Relaxed structures: amorphous Fe69P16B15

A learned potential made each cell by melting and quenching, and DFT then relaxed it at 0 K.

A cell of the glass, with its volume free (B15Fe67P15), relaxed in r2SCAN:
97
Lattice="10.153 0 0 0 10.153 0 0 0 10.153" pbc="T T T"
Fe 9.781 5.141 0.114
B 1.827 5.616 0.342
Fe 7.999 3.287 0.39
B 9.022 6.998 0.584
B 10.036 3.171 0.749
Fe 4.883 8.863 0.654
Fe 0.533 10.084 0.846
P 8.01 10.094 0.78
Fe 7.169 7.824 0.889
Fe 5.209 6.309 1.033
Fe 6.384 1.436 1.193
Fe 3.865 2.211 1.193
Fe 5.512 3.934 1.385
Fe 2.883 7.257 1.413
B 0.982 4.398 1.536
Fe 3.022 4.825 1.828
Fe 2.747 10.113 1.792
Fe 9.313 8.582 1.961
Fe 8.874 1.579 2.063
Fe 1.43 2.369 2.111
Fe 7.368 5.401 2.176
Fe 0.289 6.316 2.192
B 7.224 3.158 2.322
P 1.361 8.528 2.423
P 4.751 0.356 2.517
Fe 9.357 3.899 2.512
B 6.268 7.281 2.708
Fe 6.742 9.434 2.8
Fe 4.397 8.26 3.02
Fe 0.527 0.393 3.343
B 2.94 1.355 3.322
B 6.029 4.118 3.418
Fe 4.857 5.84 3.413
Fe 5.861 1.98 3.541
Fe 3.771 3.294 3.531
Fe 8.161 7.322 3.488
Fe 1.312 4.358 3.725
B 8.925 5.4 3.673
Fe 2.263 6.816 3.676
P 9.896 2.36 4.083
P 8.666 9.585 4.083
Fe 7.752 3.319 4.307
Fe 0.28 8.131 4.325
Fe 2.536 9.618 4.285
P 3.224 5.124 4.829
Fe 6.028 7.964 4.791
Fe 7.09 5.623 4.858
Fe 1.871 2.079 5.038
P 9.426 6.447 5.269
Fe 6.954 0.218 5.362
Fe 9.653 4.244 5.434
Fe 3.643 7.646 5.434
Fe 5.275 4.097 5.45
Fe 4.35 1.786 5.63
B 6.51 2.279 5.556
B 1.628 8.354 5.822
Fe 0.105 9.927 5.834
Fe 1.412 6.202 5.899
B 5.241 6.251 5.874
Fe 8.129 8.193 5.947
P 4.76 9.686 5.974
Fe 8.582 1.99 6.156
Fe 2.448 0.096 6.514
B 6.794 6.717 6.603
P 1.311 4.037 6.726
Fe 7.259 3.85 6.964
Fe 3.528 5.588 7.072
P 0.402 1.433 7.276
Fe 8.669 5.755 7.261
Fe 0.003 7.898 7.341
Fe 6.031 1.281 7.42
Fe 5.263 7.888 7.361
P 4.533 3.364 7.502
Fe 8.384 10.054 7.617
Fe 2.439 7.876 7.671
Fe 2.388 2.401 7.873
Fe 5.709 5.527 8.089
Fe 9.705 3.635 8.229
Fe 4.139 9.777 8.236
Fe 7.56 7.594 8.299
Fe 1.272 5.641 8.409
P 7.88 2.14 8.47
Fe 1.167 9.884 8.546
B 9.397 6.735 8.965
Fe 6.542 9.565 9.209
Fe 5.97 3.18 9.251
Fe 3.737 6.824 9.352
B 5.837 7.335 9.439
Fe 3.802 4.442 9.495
Fe 9.157 8.835 9.521
P 5.039 1.155 9.583
Fe 9.847 1.584 9.578
Fe 7.458 5.548 9.774
Fe 1.672 3.541 9.945
P 2.761 8.893 9.878
Fe 0.936 7.458 9.971
P 2.078 1.343 10.113

A cell of the glass, with its volume free (B15Fe67P15), relaxed in r2SCAN:
97
Lattice="10.1763 0 0 0 10.1763 0 0 0 10.1763" pbc="T T T"
B 0.252 3.611 0.106
Fe 4.34 4.812 0.121
Fe 6.08 6.67 0.085
Fe 3.725 2.277 0.181
Fe 0.363 5.689 0.28
P 1.859 9.765 0.321
P 2.567 6.421 0.432
Fe 9.663 9.777 0.418
Fe 7.045 0.171 0.51
Fe 8.564 2.472 0.472
P 4.814 0.379 0.671
Fe 1.148 1.796 0.789
Fe 2.183 4.175 1.172
Fe 8.42 4.831 1.175
Fe 8.024 7.704 1.285
Fe 0.846 7.864 1.263
Fe 5.898 2.479 1.376
Fe 3.547 8.328 1.378
B 4.133 3.625 1.787
Fe 6.01 4.819 2.032
Fe 9.405 1.137 2.229
P 5.681 7.177 2.194
B 7.931 9.617 2.187
Fe 0.107 3.612 2.287
B 7.276 1.079 2.364
Fe 1.649 10.105 2.434
Fe 3.69 5.734 2.484
Fe 3.444 1.746 2.635
Fe 5.661 9.789 2.627
B 1.136 1.839 2.994
Fe 9.532 6.566 2.974
Fe 9.696 8.871 2.971
Fe 7.965 2.886 3.076
P 1.35 5.48 3.104
P 7.834 5.216 3.406
Fe 1.98 7.75 3.366
P 3.479 9.684 3.549
Fe 4.637 3.738 3.732
Fe 7.206 8.064 3.69
B 0.266 0.403 3.802
Fe 5.963 1.586 3.99
Fe 2.096 3.43 4.028
Fe 4.513 7.777 3.982
Fe 8.174 0.192 4.198
Fe 5.644 5.85 4.457
Fe 9.837 2.16 4.617
Fe 9.931 4.585 4.569
B 9.024 8.032 4.704
Fe 2.04 0.968 4.83
Fe 2.891 5.806 4.838
Fe 6.833 3.914 4.913
B 7.749 2.088 5.14
P 3.937 2.151 5.119
Fe 0.569 6.981 5.205
Fe 8.066 6.346 5.425
Fe 5.312 9.553 5.429
B 6.176 7.598 5.487
Fe 2.815 8.58 5.531
Fe 0.08 9.451 5.54
B 6.874 0.603 5.741
Fe 4.051 4.163 6.161
Fe 7.741 8.884 6.169
Fe 6.033 2.296 6.448
Fe 1.194 3.8 6.411
B 9.892 5.435 6.442
Fe 8.653 3.613 6.453
Fe 4.4 6.862 6.474
P 0.556 1.503 6.552
Fe 8.524 1.051 6.783
B 1.194 8.221 6.913
Fe 6.302 4.825 7.047
B 3.946 9.614 7.03
Fe 1.87 6.176 7.244
Fe 3.845 1.565 7.348
B 8.302 5.512 7.309
Fe 1.937 10.125 7.292
Fe 9.559 7.246 7.425
Fe 6.698 7.107 7.505
B 2.919 8.231 7.585
Fe 5.996 0.202 7.754
Fe 9.901 9.58 8
P 3.851 5.155 8.11
Fe 7.489 2.863 8.416
Fe 9.971 4.566 8.384
Fe 0.033 2.114 8.64
Fe 5.079 3.238 8.59
P 2.205 1.449 8.918
Fe 2.11 3.749 8.875
Fe 7.724 8.798 8.872
P 8.315 0.843 9.013
Fe 3.887 7.119 8.986
Fe 1.494 8.08 9.064
P 5.535 8.518 9.059
Fe 3.641 9.733 9.107
Fe 8.074 6.006 9.254
P 9.534 7.64 9.665
P 6.627 4.332 9.986

A cell of the glass, with its volume free (B15Fe71P17), relaxed in r2SCAN:
103
Lattice="10.381 0 0 0 10.381 0 0 0 10.381" pbc="T T T"
Fe 3.144 8.312 0.004
Fe 7.175 9.337 0.192
Fe 8.892 3.619 0.344
Fe 4.08 2.242 0.626
B 2.148 3.486 0.773
Fe 1.988 5.82 0.772
Fe 2.382 0.097 0.918
Fe 0.368 2.036 0.902
Fe 5.645 4.462 0.859
Fe 6.202 7.242 0.88
Fe 8.824 0.227 1.324
P 4.2 6.153 1.305
Fe 0.75 8.546 1.251
Fe 8.786 7.947 1.371
Fe 4.888 9.858 1.367
Fe 8.154 5.679 1.616
B 6.714 0.523 1.747
P 7.25 3.674 2.147
Fe 0.689 4.243 2.135
Fe 3.59 4.142 2.245
Fe 2.41 2.066 2.304
P 0.132 6.445 2.261
P 2.83 8.784 2.546
Fe 5.472 2.276 2.567
Fe 9.177 2.767 2.67
B 7.148 7.193 2.72
Fe 7.26 9.19 2.81
B 9.634 9.301 2.773
Fe 5.008 7.86 2.94
B 9.632 0.766 3.112
Fe 6.022 5.51 3.112
Fe 1.111 10.347 3.104
B 5.777 0.214 3.205
B 0.628 2.041 3.216
Fe 3.01 6.207 3.416
Fe 3.69 0.293 3.477
Fe 7.656 1.142 3.552
Fe 8.932 7.376 3.733
Fe 0.922 8.081 3.834
B 3.75 2.481 3.876
Fe 2.14 3.862 4.197
Fe 7.414 3.356 4.351
P 10.041 3.784 4.386
Fe 4.75 4.144 4.618
B 6.714 10.039 4.644
Fe 0.545 5.781 4.721
B 4.814 6.388 4.691
Fe 2.06 1.518 4.83
Fe 6.62 7.773 4.794
Fe 8.993 9.675 4.751
Fe 5.416 1.427 4.921
Fe 3.577 8.189 4.894
Fe 9.846 1.62 5.033
P 8.712 6.063 5.523
Fe 6.582 5.433 5.605
Fe 1.553 9.692 5.652
Fe 3.047 5.512 5.821
P 3.913 10.346 5.862
P 1.8 7.364 6.032
Fe 7.729 1.175 6.132
Fe 3.598 2.757 6.206
Fe 9.975 7.851 6.192
P 6.303 3.186 6.264
Fe 0.992 3.407 6.357
Fe 8.774 3.893 6.361
B 0.81 1.319 6.467
Fe 6.033 9.517 6.486
Fe 4.77 7.135 6.648
P 8.111 8.739 6.961
Fe 9.963 10.221 7.076
Fe 0.489 5.793 7.449
Fe 2.469 0.87 7.474
Fe 5.383 1.488 7.562
Fe 4.834 4.338 7.614
P 6.29 6.009 7.705
P 2.509 4.245 7.789
Fe 8.484 6.466 7.793
Fe 1.404 8.664 7.926
Fe 3.893 8.983 7.95
Fe 10.078 2.154 8.098
Fe 2.722 6.502 8.184
Fe 7.533 2.769 8.345
Fe 8.004 0.144 8.352
B 3.819 2.463 8.526
P 9.193 4.419 8.558
Fe 6.681 7.975 8.622
P 5.892 10.052 8.723
Fe 9.467 8.377 9.086
B 2.305 10.076 9.179
P 5.58 3.236 9.438
Fe 4.735 6.57 9.411
Fe 0.336 0.041 9.54
Fe 4.076 0.473 9.555
Fe 2.062 2.013 9.566
Fe 0.899 4.178 9.557
Fe 7.195 5.243 9.575
P 1.13 7.31 9.637
Fe 3.513 4.395 9.847
P 8.829 1.499 9.931
B 7.965 7.158 10.045
B 5.127 8.657 9.954
Fe 9.782 6.053 10.242
Fe 6.504 1.343 10.279
